Relaxed surfaces of YZn2 (P6/mmm)

Miller indices refer to the conventional cell with roughly a = 4.4 Å, c = 3.6 Å. A slab's termination, or an adsorbate's site, needn't be the most stable one. Unless it was free, the lattice is the bulk crystal's, which may come from another functional.

A (10-11) slab (6 Y and 12 Zn atoms), relaxed in r2SCAN with the first 6 atoms held:
18
Lattice="4.4099 0 0 2.2049 5.2189 0 0 0 29.182" pbc="T T F"
Zn 2.205 5.129 12.856
Y 2.205 2.054 13.29
Zn 4.41 4.197 13.723
Zn 4.41 2.334 15.459
Y 2.205 4.478 15.892
Zn 2.205 1.403 16.326
Y 4.41 2.53 7.989
Zn 2.205 0.498 8.06
Zn 2.205 4.677 8.641
Zn 2.205 2.461 10.03
Y 4.41 4.596 10.797
Zn 4.41 1.523 10.888
Zn 4.41 5.008 18.294
Y 4.41 1.935 18.385
Zn 2.205 4.07 19.152
Zn 2.205 1.854 20.541
Zn 4.41 0.814 21.122
Y 4.41 4.002 21.193

A (0001) slab (4 Y and 8 Zn atoms), relaxed in r2SCAN with the first 6 atoms held:
12
Lattice="4.4099 0 0 -2.2049 3.8191 0 0 0 27.7492" pbc="T T F"
Zn 2.205 1.273 11.207
Zn 0 2.546 11.207
Y 0 0 12.985
Zn 2.205 1.273 14.764
Zn 0 2.546 14.764
Y 0 0 16.542
Zn 2.205 1.273 7.768
Zn 0 2.546 7.768
Y 0 0 9.446
Zn 2.205 1.273 18.425
Zn 0 2.546 18.425
Y 0 0 20.021

A (11-22) slab (20 Y and 40 Zn atoms), relaxed in r2SCAN:
60
Lattice="5.6656 0 0 0 15.2763 0 0 0 29.1429" pbc="T T F"
Y 0.154 0 7.693
Zn 3.066 1.235 8.07
Zn 3.066 14.041 8.07
Y 4.033 3.912 9.016
Y 4.033 11.365 9.016
Zn 1.187 2.537 9.106
Zn 1.187 12.739 9.106
Zn 1.297 4.996 9.455
Zn 1.297 10.281 9.455
Zn 4.812 1.281 10.171
Zn 4.812 13.995 10.171
Y 2.313 7.638 10.282
Zn 5.19 6.379 10.641
Zn 5.19 8.897 10.641
Y 1.944 0 10.661
Zn 3.189 5.1 11.649
Zn 3.189 10.176 11.649
Zn 3.214 2.566 11.683
Zn 3.214 12.71 11.683
Y 0.363 3.683 11.901
Y 0.363 11.593 11.901
Zn 1.411 6.373 12.936
Zn 1.411 8.904 12.936
Y 4.541 0 13.088
Y 4.27 7.638 13.293
Zn 1.811 1.292 13.427
Zn 1.811 13.984 13.427
Zn 5.583 2.521 14.571
Y 2.75 3.935 14.571
Zn 5.583 5.127 14.571
Zn 5.583 10.149 14.571
Y 2.75 11.341 14.571
Zn 5.583 12.756 14.571
Zn 3.689 1.292 15.715
Zn 3.689 13.984 15.715
Y 1.23 7.638 15.85
Y 0.959 0 16.055
Zn 4.088 6.373 16.207
Zn 4.088 8.904 16.207
Y 5.137 3.683 17.242
Y 5.137 11.593 17.242
Zn 2.286 2.566 17.46
Zn 2.311 5.1 17.494
Zn 2.311 10.176 17.494
Zn 2.286 12.71 17.46
Y 3.556 0 18.482
Zn 0.31 6.379 18.502
Zn 0.31 8.897 18.502
Y 3.186 7.638 18.861
Zn 0.688 1.281 18.972
Zn 0.688 13.995 18.972
Zn 4.203 4.996 19.688
Zn 4.203 10.281 19.688
Zn 4.312 2.537 20.037
Zn 4.312 12.739 20.037
Y 1.467 3.912 20.126
Y 1.467 11.365 20.126
Zn 2.434 1.235 21.073
Zn 2.434 14.041 21.073
Y 5.346 0 21.45

A (10-12) slab (10 Y and 20 Zn atoms), relaxed in r2SCAN with the first 14 atoms held:
30
Lattice="4.4099 0 0 0 8.4258 0 0 0 30.8848" pbc="T T F"
Y 0 3.003 11.949
Zn 0 6.062 12.487
Zn 2.205 4.908 13.024
Y 2.205 7.967 13.561
Zn 2.205 2.6 14.099
Zn 0 1.446 14.636
Y 0 4.505 15.174
Zn 0 7.564 15.711
Zn 2.205 6.409 16.249
Y 2.205 1.043 16.786
Zn 2.205 4.101 17.323
Zn 0 2.947 17.861
Y 0 6.006 18.398
Zn 0 0.639 18.936
Zn 2.205 8.201 8.089
Zn 0 7.077 8.489
Y 0 1.654 8.715
Zn 0 4.642 9.379
Zn 2.205 3.413 9.806
Y 2.205 6.347 10.391
Zn 2.205 1.028 10.749
Zn 0 8.355 11.306
Zn 2.205 7.978 19.593
Y 2.205 2.604 19.933
Zn 2.205 5.639 20.539
Zn 0 4.514 21.174
Y 0 7.496 21.666
Zn 0 2.123 22.098
Zn 2.205 0.968 22.348
Y 2.205 3.989 23.027
